Relaxed structures: F-43m GaP(110) on I4/mmm Sr2TiO4(001)

3 cells of GaP(110) on 4 of Sr2TiO4(001), with [001] along [1-10]; the film is strained by +1.0% and −4.8% in the plane and +0.6% along its normal. The learned potential PET-MAD placed the film on the substrate, for up to three pairs of terminations. DFT then relaxed up to 6 Å on each side of the interface, with the rest of the substrate held and the rest of the film rigid, and the same atoms of each slab alone.

The interface (30 Ga, 48 O, 30 P, 24 Sr and 12 Ti atoms), relaxed in r2SCAN+rVV10:
144
Lattice="3.8813 3.8813 0 -7.7626 7.7626 0 0 0 50.4" pbc="T T F"
O -0.007 3.88 6.733
O 3.875 3.88 6.733
O -3.888 7.762 6.733
O -0.007 7.762 6.733
Sr -1.936 1.946 6.899
Sr 1.946 1.946 6.899
Sr -5.817 5.828 6.899
Sr -1.936 5.828 6.899
Ti 0.002 0.004 8.673
O -0.003 1.942 8.685
Ti -3.879 3.885 8.673
O -1.944 3.882 8.687
Ti 0.002 3.885 8.673
O 1.937 3.882 8.687
O -3.884 5.823 8.685
O -0.003 5.823 8.685
O -5.825 7.764 8.687
Ti -3.879 7.767 8.673
O -1.944 7.764 8.687
O -3.884 9.704 8.685
Sr -1.939 1.944 10.531
Sr 1.942 1.944 10.531
Sr -5.82 5.825 10.531
Sr -1.939 5.825 10.531
O -0.005 3.882 10.686
O 3.876 3.882 10.686
O -3.886 7.763 10.686
O -0.005 7.763 10.686
O -1.941 1.941 12.999
O 1.941 1.941 12.999
O -5.822 5.822 12.999
O -1.941 5.822 12.999
Sr 0 0 13.158
Sr -3.881 3.881 13.158
Sr 0 3.881 13.158
Sr -3.881 7.763 13.158
Ti -1.941 1.941 14.989
O 0 1.941 14.989
Ti 1.941 1.941 14.989
O -1.941 3.881 14.989
O 1.941 3.881 14.989
Ti -5.822 5.822 14.989
O -3.881 5.822 14.989
Ti -1.941 5.822 14.989
O 0 5.822 14.989
O -5.822 7.763 14.989
O -1.941 7.763 14.989
O -3.881 9.703 14.989
Sr 0 0 16.819
Sr -3.881 3.881 16.819
Sr 0 3.881 16.819
Sr -3.881 7.763 16.819
O -1.941 1.941 16.978
O 1.941 1.941 16.978
O -5.822 5.822 16.978
O -1.941 5.822 16.978
O -0.042 3.829 19.229
O -3.925 4.022 19.28
O -7.628 7.715 19.303
O -3.946 7.745 19.29
Sr -1.901 1.96 19.45
Sr 1.874 1.995 19.444
Sr -1.887 5.76 19.438
Sr -5.821 5.836 19.465
O 0.013 5.837 21.134
Ti -3.875 7.776 21.107
O 1.952 3.883 21.153
O 0.023 1.946 21.299
Ti -3.862 3.889 21.324
O -1.935 3.906 21.275
Ti 0.025 3.916 21.296
O -1.988 7.773 21.313
Ti 0.004 0.014 21.368
O -3.868 9.655 21.376
O -3.879 5.887 21.462
O -5.76 7.769 21.514
Sr -1.944 1.963 23.145
Sr 1.94 2.005 23.156
O 3.669 3.88 23.191
O 0.092 3.994 23.168
Sr -1.903 5.88 23.156
O -0.025 7.587 23.153
Sr -5.783 5.795 23.294
O -3.427 7.963 24.07
P -3.499 5.31 25.939
Ga -3.771 7.631 25.864
P -6.088 7.906 25.922
P -0.913 2.719 26.035
Ga 1.224 2.237 26.631
Ga -1.394 4.862 26.613
P -2.779 8.62 27.863
Ga -1.778 1.857 28.048
Ga -4.362 4.534 27.971
Ga -6.866 7.036 27.961
P 2.466 3.461 28.102
P -0.173 6.103 28.095
P -3.426 5.426 29.947
Ga -3.664 7.739 29.893
P -5.978 7.974 29.942
Ga 1.475 2.499 30.006
P -0.819 2.82 29.968
Ga -1.136 5.115 30.001
Ga -1.752 1.888 31.892
P 2.424 3.475 31.892
Ga -4.34 4.475 31.892
P -0.164 6.062 31.892
Ga -6.927 7.063 31.892
P -2.751 8.65 31.892
Ga 1.482 2.535 33.825
P -0.81 2.828 33.825
Ga -1.105 5.122 33.825
P -3.398 5.415 33.825
Ga -3.693 7.71 33.825
P -5.986 8.003 33.825
Ga -1.752 1.888 35.757
P 2.424 3.475 35.757
Ga -4.34 4.475 35.757
P -0.164 6.062 35.757
Ga -6.927 7.063 35.757
P -2.751 8.65 35.757
Ga 1.482 2.535 37.689
P -0.81 2.828 37.689
Ga -1.105 5.122 37.689
P -3.398 5.415 37.689
Ga -3.693 7.71 37.689
P -5.986 8.003 37.689
Ga -1.761 1.873 39.592
P 2.408 3.455 39.637
Ga -4.349 4.46 39.592
P -0.18 6.042 39.637
Ga -6.936 7.048 39.592
P -2.767 8.63 39.637
P -0.807 2.822 41.524
P -3.395 5.41 41.524
P -5.982 7.998 41.524
Ga 1.491 2.532 41.632
Ga -1.097 5.12 41.632
Ga -3.684 7.707 41.632
Ga 1.859 5.491 43.067
Ga -0.728 8.079 43.067
Ga -3.316 10.666 43.067
P 2.311 3.354 43.702
P -0.277 5.942 43.702
P -2.865 8.529 43.702

The strained slab of F-43m GaP(110) alone (30 Ga and 30 P atoms), relaxed in r2SCAN+rVV10:
60
Lattice="3.8813 3.8813 0 -7.7626 7.7626 0 0 0 32" pbc="T T F"
P -0.919 2.733 7.089
P -3.507 5.319 7.091
P -6.094 7.905 7.092
Ga 1.217 2.281 7.719
Ga -1.371 4.869 7.723
Ga -3.958 7.455 7.723
Ga -1.738 1.91 9.157
Ga -4.325 4.497 9.159
Ga -6.914 7.084 9.159
P 2.432 3.494 9.261
P -0.154 6.081 9.263
P -2.742 8.669 9.263
Ga 1.482 2.546 11.197
P -0.82 2.832 11.152
Ga -1.105 5.133 11.197
P -3.407 5.42 11.153
Ga -3.694 7.721 11.197
P -5.995 8.008 11.153
Ga -1.744 1.914 13.102
P 2.432 3.501 13.102
Ga -4.332 4.502 13.102
P -0.156 6.088 13.102
Ga -6.919 7.089 13.102
P -2.743 8.676 13.102
Ga 1.49 2.561 15.034
P -0.803 2.854 15.034
Ga -1.097 5.148 15.034
P -3.39 5.441 15.034
Ga -3.685 7.736 15.034
P -5.978 8.029 15.034
Ga -1.744 1.914 16.966
P 2.432 3.501 16.966
Ga -4.332 4.502 16.966
P -0.156 6.088 16.966
Ga -6.919 7.089 16.966
P -2.743 8.676 16.966
Ga 1.49 2.561 18.899
P -0.803 2.854 18.898
Ga -1.097 5.148 18.899
P -3.39 5.441 18.898
Ga -3.685 7.736 18.899
P -5.978 8.029 18.898
Ga -1.753 1.899 20.802
P 2.416 3.481 20.846
Ga -4.341 4.486 20.802
P -0.172 6.068 20.846
Ga -6.928 7.074 20.802
P -2.76 8.656 20.846
P -0.799 2.849 22.734
P -3.387 5.436 22.734
P -5.974 8.024 22.734
Ga 1.499 2.558 22.841
Ga -1.089 5.146 22.841
Ga -3.676 7.734 22.841
Ga 1.867 5.517 24.276
Ga -0.72 8.105 24.276
Ga -3.308 10.692 24.276
P 2.318 3.38 24.911
P -0.269 5.968 24.911
P -2.857 8.555 24.911
